Relaxed structures from a DFT study of B on C's site at the Frank partial of interstitial type in C (Fd-3m)

They can include metastable forms and reference structures, such as a clean host or a free molecule. Learned potentials proposed many of the starting structures, and made any amorphous part.

The defect in the dipole's cell (BC623, net moment 1 μB), relaxed in r2SCAN:
624
Lattice="13.1884 -13.3421 0.0001 13.2961 13.3421 0.0001 0 0 10.0687" pbc="T T T"
C 16.675 -8.152 0.004
C 16.703 -6.624 0.028
C 12.283 -6.461 0.007
C 9.329 -6.07 0.002
C 13.761 -5.959 0.021
C 9.312 -4.505 0.027
C 13.77 -4.42 0.047
C 10.791 -3.915 0.045
C 15.32 3.926 0.044
C 12.338 4.426 0.049
C 16.798 4.52 0.026
C 12.347 5.966 0.022
C 16.778 6.085 0.001
C 13.823 6.469 0.007
C 9.404 6.629 0.03
C 9.431 8.157 0.005
C 18.185 -6.251 0.05
C 18.21 -4.687 0.066
C 19.685 -4.32 0.069
C 15.266 -3.952 0.063
C 19.738 -2.74 0.089
C 15.286 -2.39 0.091
C 10.782 -2.345 0.077
C 7.781 -1.943 0.083
C 16.79 -1.917 0.116
C 12.291 -1.816 0.084
C 16.763 -0.326 0.15
C 12.303 -0.25 0.111
C 13.812 0.257 0.109
C 13.823 1.824 0.084
C 9.319 1.924 0.126
C 18.357 1.987 0.076
C 10.821 2.391 0.096
C 15.333 2.354 0.075
C 6.369 2.744 0.091
C 10.842 3.956 0.066
C 6.423 4.324 0.071
C 7.898 4.692 0.069
C 7.923 6.255 0.051
C 9.328 0.307 0.19
C 7.851 -0.163 0.294
B 18.364 0.242 0.322
C 5.33 -0.901 1.008
C 20.781 0.921 1.032
C 23.57 -1.253 1.149
C 3.876 -0.722 1.073
C 22.235 -0.706 1.106
C 3.866 0.714 1.095
C 22.229 0.732 1.082
C 2.531 1.26 1.145
C 12.994 -12.576 1.159
C 15.848 -10.583 1.206
C 11.585 -10.528 1.192
C 13.007 -10.007 1.205
C 8.635 -8.695 1.22
C 13.014 -8.492 1.234
C 10.091 -8.066 1.232
C 14.475 -8.011 1.248
C 7.135 -6.302 1.242
C 7.115 -4.747 1.245
C 4.12 -3.135 1.19
C 21.95 -3.111 1.229
C 23.445 -2.752 1.208
C 5.549 -2.389 1.183
C 24.909 1.278 1.154
C 20.558 2.408 1.187
C 4.156 3.116 1.224
C 21.985 3.149 1.194
C 18.994 4.767 1.247
C 18.973 6.32 1.242
C 11.631 8.018 1.249
C 16.015 8.079 1.231
C 13.092 8.501 1.234
C 17.472 8.71 1.219
C 13.097 10.016 1.206
C 14.518 10.538 1.191
C 14.488 12.074 1.153
C 13.106 12.585 1.16
C 17.394 -8.725 1.26
C 18.912 -6.85 1.31
C 10.072 -6.535 1.256
C 14.493 -6.489 1.274
C 15.978 -6.056 1.291
C 11.543 -5.963 1.271
C 20.41 -4.933 1.308
C 16.001 -4.505 1.316
C 11.537 -4.416 1.297
C 17.491 -4.086 1.333
C 8.566 -4.034 1.289
C 13.031 -3.894 1.311
C 8.534 -2.417 1.331
C 13.038 -2.339 1.338
C 10.035 -1.831 1.346
C 16.087 1.843 1.341
C 13.075 2.347 1.338
C 17.585 2.447 1.327
C 13.08 3.902 1.312
C 8.619 4.094 1.337
C 17.542 4.054 1.292
C 14.573 4.425 1.297
C 10.108 4.511 1.319
C 5.697 4.937 1.308
C 14.565 5.973 1.271
C 10.13 6.062 1.293
C 11.615 6.496 1.276
C 16.035 6.549 1.256
C 7.196 6.854 1.31
C 8.713 8.73 1.262
C 17.53 -2.49 1.37
C 19.031 -2.087 1.43
C 14.549 -1.842 1.352
C 14.555 -0.27 1.373
C 10.061 -0.233 1.411
C 16.076 0.243 1.398
C 11.56 0.276 1.379
C 11.565 1.849 1.355
C 7.086 2.096 1.421
C 8.583 2.501 1.375
C 19.023 -0.436 1.691
C 7.121 0.436 1.665
C 5.731 -0.066 2.157
C 20.389 0.071 2.183
C 4.635 1.048 2.343
C 13.67 -12.064 2.422
C 3.355 -2.728 2.436
C 3.249 -1.242 2.363
C 21.477 -1.04 2.36
C 1.858 -0.752 2.398
C 24.25 -0.748 2.41
C 1.853 0.757 2.406
C 24.245 0.762 2.402
C 22.858 1.253 2.371
C 22.751 2.74 2.439
C 12.432 12.072 2.423
C 13.711 -10.526 2.458
C 10.865 -10.032 2.457
C 15.155 -10.045 2.47
C 10.837 -8.528 2.485
C 15.192 -8.546 2.501
C 16.675 -8.152 2.521
C 12.286 -7.986 2.498
C 7.868 -6.739 2.5
C 16.703 -6.624 2.545
C 12.284 -6.46 2.524
C 9.329 -6.07 2.519
C 13.761 -5.958 2.538
C 9.312 -4.505 2.544
C 6.38 -4.317 2.491
C 6.321 -2.76 2.478
C 21.245 -2.514 2.483
C 4.863 2.52 2.477
C 19.785 2.776 2.482
C 19.729 4.335 2.493
C 16.796 4.522 2.545
C 21.187 5.066 2.487
C 12.347 5.966 2.539
C 16.778 6.086 2.52
C 13.823 6.469 2.524
C 9.405 6.629 2.547
C 18.24 6.755 2.5
C 13.82 7.995 2.498
C 9.432 8.157 2.523
C 18.216 8.291 2.486
C 15.269 8.539 2.484
C 10.914 8.553 2.503
C 15.24 10.043 2.455
C 10.951 10.053 2.472
C 12.393 10.534 2.459
C 18.185 -6.251 2.567
C 18.211 -4.687 2.584
C 13.772 -4.418 2.564
C 19.687 -4.322 2.589
C 10.791 -3.915 2.562
C 15.268 -3.949 2.58
C 19.74 -2.745 2.609
C 15.291 -2.383 2.61
C 10.783 -2.345 2.594
C 7.781 -1.943 2.6
C 16.794 -1.916 2.637
C 12.291 -1.816 2.601
C 12.304 -0.25 2.627
C 13.813 0.258 2.625
C 13.824 1.825 2.6
C 9.319 1.924 2.643
C 18.333 1.966 2.601
C 10.822 2.391 2.613
C 15.333 2.354 2.591
C 6.369 2.744 2.608
C 15.319 3.926 2.561
C 10.842 3.956 2.583
C 6.423 4.324 2.588
C 12.338 4.426 2.566
C 7.898 4.692 2.586
C 7.923 6.255 2.568
C 16.794 -0.301 2.7
C 9.328 0.307 2.707
C 7.851 -0.163 2.811
C 18.273 0.161 2.823
C 5.33 -0.901 3.525
C 20.781 0.911 3.533
C 3.875 -0.722 3.591
C 22.244 -0.706 3.624
C 3.866 0.714 3.613
C 22.233 0.732 3.601
C 12.995 -12.576 3.678
C 15.848 -10.583 3.723
C 11.586 -10.528 3.71
C 13.007 -10.007 3.723
C 8.635 -8.696 3.737
C 10.091 -8.067 3.749
C 4.12 -3.134 3.708
C 21.951 -3.11 3.745
C 23.446 -2.752 3.726
C 5.548 -2.388 3.7
C 23.576 -1.253 3.669
C 2.531 1.26 3.662
C 24.911 1.278 3.673
C 20.56 2.401 3.702
C 4.156 3.116 3.741
C 21.986 3.147 3.711
C 16.015 8.079 3.749
C 17.472 8.71 3.736
C 13.097 10.016 3.723
C 14.519 10.538 3.708
C 14.489 12.074 3.67
C 13.107 12.585 3.678
C 17.394 -8.725 3.777
C 13.014 -8.492 3.751
C 14.475 -8.011 3.765
C 18.912 -6.851 3.827
C 10.072 -6.536 3.773
C 14.493 -6.489 3.792
C 7.134 -6.303 3.759
C 15.978 -6.056 3.808
C 11.543 -5.963 3.788
C 20.411 -4.935 3.825
C 7.115 -4.747 3.762
C 16 -4.506 3.833
C 11.537 -4.416 3.814
C 8.566 -4.035 3.806
C 13.03 -3.894 3.828
C 8.534 -2.417 3.848
C 17.576 2.432 3.847
C 13.08 3.902 3.829
C 17.542 4.051 3.807
C 14.572 4.425 3.814
C 10.108 4.511 3.836
C 18.992 4.763 3.763
C 5.697 4.937 3.825
C 14.565 5.973 3.788
C 10.13 6.062 3.81
C 18.973 6.319 3.759
C 11.615 6.496 3.793
C 16.035 6.549 3.773
C 7.196 6.853 3.828
C 11.631 8.018 3.766
C 13.092 8.501 3.751
C 8.713 8.73 3.779
C 17.489 -4.09 3.851
C 17.526 -2.496 3.888
C 13.038 -2.339 3.855
C 19.023 -2.093 3.938
C 10.035 -1.831 3.863
C 14.547 -1.841 3.869
C 14.554 -0.268 3.893
C 10.062 -0.233 3.927
C 16.053 0.241 3.921
C 11.56 0.276 3.896
C 11.565 1.849 3.872
C 16.078 1.841 3.861
C 7.086 2.096 3.938
C 13.074 2.347 3.855
C 8.583 2.501 3.892
C 8.62 4.094 3.854
C 18.985 -0.425 4.188
C 7.121 0.436 4.182
C 5.731 -0.066 4.674
C 20.374 0.076 4.679
C 13.669 -12.064 4.94
C 3.248 -1.242 4.881
C 21.469 -1.04 4.868
C 1.858 -0.752 4.916
C 24.251 -0.748 4.929
C 1.852 0.757 4.924
C 24.245 0.762 4.921
C 4.635 1.048 4.861
C 22.856 1.253 4.888
C 12.433 12.073 4.942
C 13.711 -10.526 4.976
C 10.865 -10.032 4.974
C 15.154 -10.046 4.988
C 10.837 -8.528 5.002
C 15.192 -8.546 5.018
C 16.675 -8.152 5.038
C 12.286 -7.986 5.015
C 7.868 -6.739 5.017
C 12.284 -6.46 5.041
C 9.329 -6.071 5.036
C 6.379 -4.318 5.008
C 6.321 -2.76 4.995
C 3.354 -2.728 4.953
C 21.243 -2.514 4.997
C 4.863 2.52 4.994
C 22.751 2.74 4.956
C 19.786 2.774 4.996
C 19.728 4.333 5.009
C 21.187 5.066 5.003
C 16.778 6.085 5.036
C 13.823 6.47 5.041
C 18.24 6.754 5.017
C 13.82 7.995 5.015
C 9.432 8.157 5.039
C 18.216 8.291 5.002
C 15.269 8.54 5.001
C 10.914 8.553 5.02
C 15.24 10.043 4.973
C 10.951 10.053 4.99
C 12.393 10.534 4.977
C 16.703 -6.625 5.062
C 18.185 -6.252 5.084
C 13.761 -5.959 5.055
C 18.21 -4.689 5.1
C 9.312 -4.505 5.061
C 13.771 -4.419 5.081
C 19.685 -4.323 5.103
C 15.267 -3.95 5.097
C 10.791 -3.915 5.079
C 19.737 -2.743 5.123
C 15.288 -2.385 5.126
C 10.782 -2.345 5.111
C 7.78 -1.943 5.117
C 12.29 -1.816 5.118
C 12.303 -0.249 5.144
C 13.808 0.257 5.143
C 13.821 1.824 5.118
C 18.328 1.958 5.117
C 10.821 2.391 5.13
C 15.329 2.354 5.11
C 6.37 2.744 5.125
C 15.318 3.925 5.079
C 10.842 3.956 5.1
C 6.423 4.324 5.105
C 12.337 4.426 5.083
C 16.796 4.519 5.061
C 7.898 4.691 5.103
C 12.347 5.966 5.056
C 7.923 6.254 5.085
C 9.405 6.629 5.064
C 16.789 -1.92 5.155
C 16.78 -0.301 5.219
C 9.327 0.307 5.224
C 9.319 1.924 5.16
C 7.851 -0.163 5.328
C 18.254 0.166 5.329
C 5.33 -0.901 6.042
C 20.772 0.914 6.044
C 3.876 -0.722 6.108
C 22.234 -0.705 6.137
C 3.866 0.714 6.13
C 22.225 0.732 6.114
C 12.993 -12.576 6.197
C 15.848 -10.583 6.24
C 11.584 -10.528 6.227
C 13.007 -10.007 6.24
C 4.12 -3.135 6.225
C 23.444 -2.752 6.243
C 5.549 -2.389 6.217
C 23.569 -1.252 6.185
C 2.531 1.26 6.18
C 24.906 1.278 6.192
C 20.557 2.403 6.219
C 21.985 3.147 6.227
C 13.097 10.016 6.241
C 14.518 10.538 6.226
C 14.488 12.074 6.189
C 13.105 12.585 6.197
C 8.634 -8.696 6.254
C 17.394 -8.725 6.294
C 13.014 -8.493 6.268
C 10.091 -8.067 6.266
C 14.475 -8.012 6.282
C 18.912 -6.851 6.344
C 10.072 -6.536 6.29
C 14.492 -6.49 6.309
C 7.134 -6.303 6.276
C 15.977 -6.057 6.325
C 11.542 -5.963 6.305
C 20.41 -4.937 6.341
C 7.115 -4.748 6.279
C 15.999 -4.508 6.35
C 11.537 -4.416 6.331
C 8.566 -4.035 6.323
C 13.029 -3.895 6.345
C 21.95 -3.11 6.26
C 4.156 3.116 6.259
C 13.079 3.902 6.346
C 17.542 4.05 6.323
C 14.571 4.425 6.332
C 18.992 4.763 6.279
C 5.697 4.936 6.342
C 14.565 5.973 6.305
C 10.13 6.062 6.327
C 18.973 6.318 6.275
C 11.615 6.496 6.31
C 16.035 6.549 6.29
C 7.196 6.852 6.344
C 11.631 8.018 6.283
C 16.015 8.079 6.265
C 13.092 8.501 6.269
C 8.712 8.73 6.295
C 17.472 8.71 6.253
C 17.488 -4.093 6.367
C 17.523 -2.501 6.402
C 8.534 -2.417 6.365
C 13.036 -2.34 6.372
C 19.021 -2.098 6.447
C 10.035 -1.831 6.381
C 14.544 -1.843 6.386
C 14.549 -0.269 6.41
C 10.061 -0.233 6.445
C 16.046 0.238 6.44
C 11.558 0.276 6.413
C 11.564 1.849 6.39
C 16.075 1.84 6.38
C 13.073 2.347 6.373
C 17.575 2.429 6.365
C 8.583 2.501 6.409
C 8.62 4.094 6.371
C 10.108 4.511 6.353
C 7.086 2.096 6.455
C 18.979 -0.434 6.681
C 7.121 0.436 6.699
C 5.732 -0.066 7.191
C 20.362 0.079 7.188
C 3.249 -1.242 7.398
C 21.459 -1.04 7.385
C 1.858 -0.752 7.433
C 24.242 -0.748 7.447
C 1.852 0.757 7.441
C 24.236 0.761 7.44
C 4.636 1.048 7.378
C 22.842 1.252 7.407
C 13.669 -12.064 7.457
C 13.711 -10.526 7.493
C 10.863 -10.033 7.491
C 15.154 -10.046 7.505
C 10.836 -8.529 7.519
C 15.192 -8.546 7.535
C 12.285 -7.987 7.532
C 7.868 -6.739 7.534
C 6.379 -4.318 7.525
C 6.321 -2.76 7.512
C 3.355 -2.728 7.47
C 21.241 -2.516 7.513
C 4.863 2.52 7.511
C 22.747 2.74 7.474
C 19.784 2.777 7.513
C 19.728 4.335 7.525
C 21.187 5.066 7.52
C 18.24 6.755 7.534
C 13.82 7.995 7.533
C 18.216 8.291 7.519
C 15.269 8.539 7.518
C 10.913 8.553 7.537
C 15.24 10.043 7.49
C 10.949 10.053 7.507
C 12.392 10.534 7.494
C 12.428 12.073 7.46
C 16.675 -8.153 7.555
C 16.702 -6.625 7.58
C 12.283 -6.461 7.558
C 18.184 -6.253 7.601
C 9.329 -6.071 7.553
C 13.76 -5.96 7.573
C 18.209 -4.691 7.616
C 9.312 -4.505 7.578
C 13.77 -4.42 7.598
C 19.685 -4.326 7.617
C 15.265 -3.952 7.614
C 10.791 -3.916 7.596
C 19.737 -2.754 7.632
C 15.284 -2.389 7.643
C 10.782 -2.346 7.629
C 7.781 -1.943 7.634
C 12.289 -1.817 7.636
C 13.82 1.824 7.636
C 18.327 1.966 7.635
C 10.821 2.391 7.648
C 15.33 2.354 7.629
C 6.37 2.744 7.643
C 15.318 3.926 7.596
C 10.842 3.956 7.617
C 6.423 4.324 7.622
C 12.337 4.426 7.6
C 16.796 4.522 7.577
C 7.898 4.691 7.62
C 12.347 5.966 7.574
C 16.778 6.085 7.552
C 7.923 6.255 7.602
C 13.823 6.469 7.559
C 9.404 6.629 7.581
C 9.431 8.157 7.556
C 16.785 -1.926 7.67
C 16.772 -0.311 7.729
C 12.301 -0.25 7.661
C 9.327 0.307 7.742
C 13.805 0.257 7.66
C 9.319 1.924 7.677
C 7.851 -0.163 7.846
C 18.247 0.14 7.835
C 5.33 -0.901 8.559
C 3.876 -0.722 8.625
C 3.866 0.714 8.647
C 22.207 0.731 8.64
C 20.741 0.915 8.567
C 12.993 -12.576 8.712
C 11.584 -10.528 8.744
C 4.12 -3.135 8.742
C 5.549 -2.389 8.734
C 23.561 -1.251 8.704
C 22.218 -0.705 8.658
C 2.531 1.26 8.696
C 24.907 1.278 8.707
C 20.552 2.409 8.739
C 21.983 3.148 8.744
C 14.518 10.538 8.743
C 14.488 12.074 8.705
C 13.105 12.585 8.712
C 15.848 -10.583 8.757
C 13.007 -10.007 8.757
C 8.634 -8.695 8.772
C 17.394 -8.725 8.811
C 13.013 -8.493 8.785
C 10.09 -8.067 8.784
C 14.475 -8.012 8.799
C 10.072 -6.536 8.807
C 14.492 -6.49 8.826
C 7.135 -6.302 8.793
C 15.977 -6.058 8.843
C 11.542 -5.963 8.822
C 7.115 -4.747 8.796
C 11.537 -4.416 8.849
C 8.566 -4.034 8.841
C 21.949 -3.111 8.778
C 23.442 -2.751 8.76
C 4.156 3.116 8.776
C 17.541 4.053 8.836
C 14.572 4.425 8.849
C 18.993 4.766 8.796
C 14.565 5.973 8.822
C 10.13 6.062 8.844
C 18.973 6.32 8.792
C 11.615 6.496 8.827
C 16.035 6.549 8.807
C 11.631 8.018 8.8
C 16.015 8.079 8.783
C 13.091 8.501 8.786
C 8.712 8.73 8.812
C 17.472 8.71 8.77
C 13.097 10.016 8.757
C 18.912 -6.851 8.862
C 20.41 -4.934 8.859
C 15.998 -4.508 8.867
C 17.488 -4.093 8.884
C 13.029 -3.895 8.863
C 17.517 -2.506 8.917
C 8.534 -2.417 8.882
C 13.035 -2.34 8.889
C 10.035 -1.831 8.898
C 14.545 -1.844 8.903
C 14.545 -0.271 8.923
C 11.559 0.276 8.931
C 11.565 1.849 8.907
C 16.081 1.841 8.897
C 13.074 2.347 8.89
C 17.584 2.444 8.883
C 8.583 2.501 8.926
C 13.08 3.902 8.864
C 8.619 4.094 8.888
C 10.108 4.511 8.87
C 5.697 4.937 8.86
C 7.196 6.853 8.862
C 19.03 -2.103 8.952
C 10.061 -0.233 8.962
C 16.049 0.233 8.956
C 7.086 2.096 8.973
C 18.974 -0.521 9.118
C 7.121 0.436 9.217
C 5.732 -0.066 9.708
C 20.343 0.074 9.731
C 3.249 -1.242 9.915
C 21.456 -1.047 9.915
C 1.858 -0.752 9.95
C 4.636 1.048 9.895
C 22.848 1.253 9.92
C 13.67 -12.064 9.973
C 13.711 -10.526 10.01
C 10.863 -10.033 10.008
C 15.155 -10.045 10.022
C 10.836 -8.528 10.036
C 12.286 -7.986 10.049
C 6.38 -4.318 10.043
C 6.321 -2.76 10.029
C 3.355 -2.729 9.987
C 21.244 -2.519 10.034
C 24.245 -0.748 9.961
C 1.853 0.757 9.957
C 24.24 0.762 9.952
C 4.863 2.52 10.028
C 22.748 2.741 9.99
C 19.782 2.792 10.033
C 19.733 4.341 10.044
C 21.187 5.069 10.038
C 13.82 7.995 10.05
C 18.216 8.291 10.037
C 15.269 8.539 10.035
C 15.24 10.043 10.007
C 10.949 10.053 10.024
C 12.392 10.534 10.01
C 12.43 12.073 9.974
C 15.192 -8.546 10.053
C 7.868 -6.737 10.052
C 18.24 6.755 10.051
C 10.913 8.553 10.054
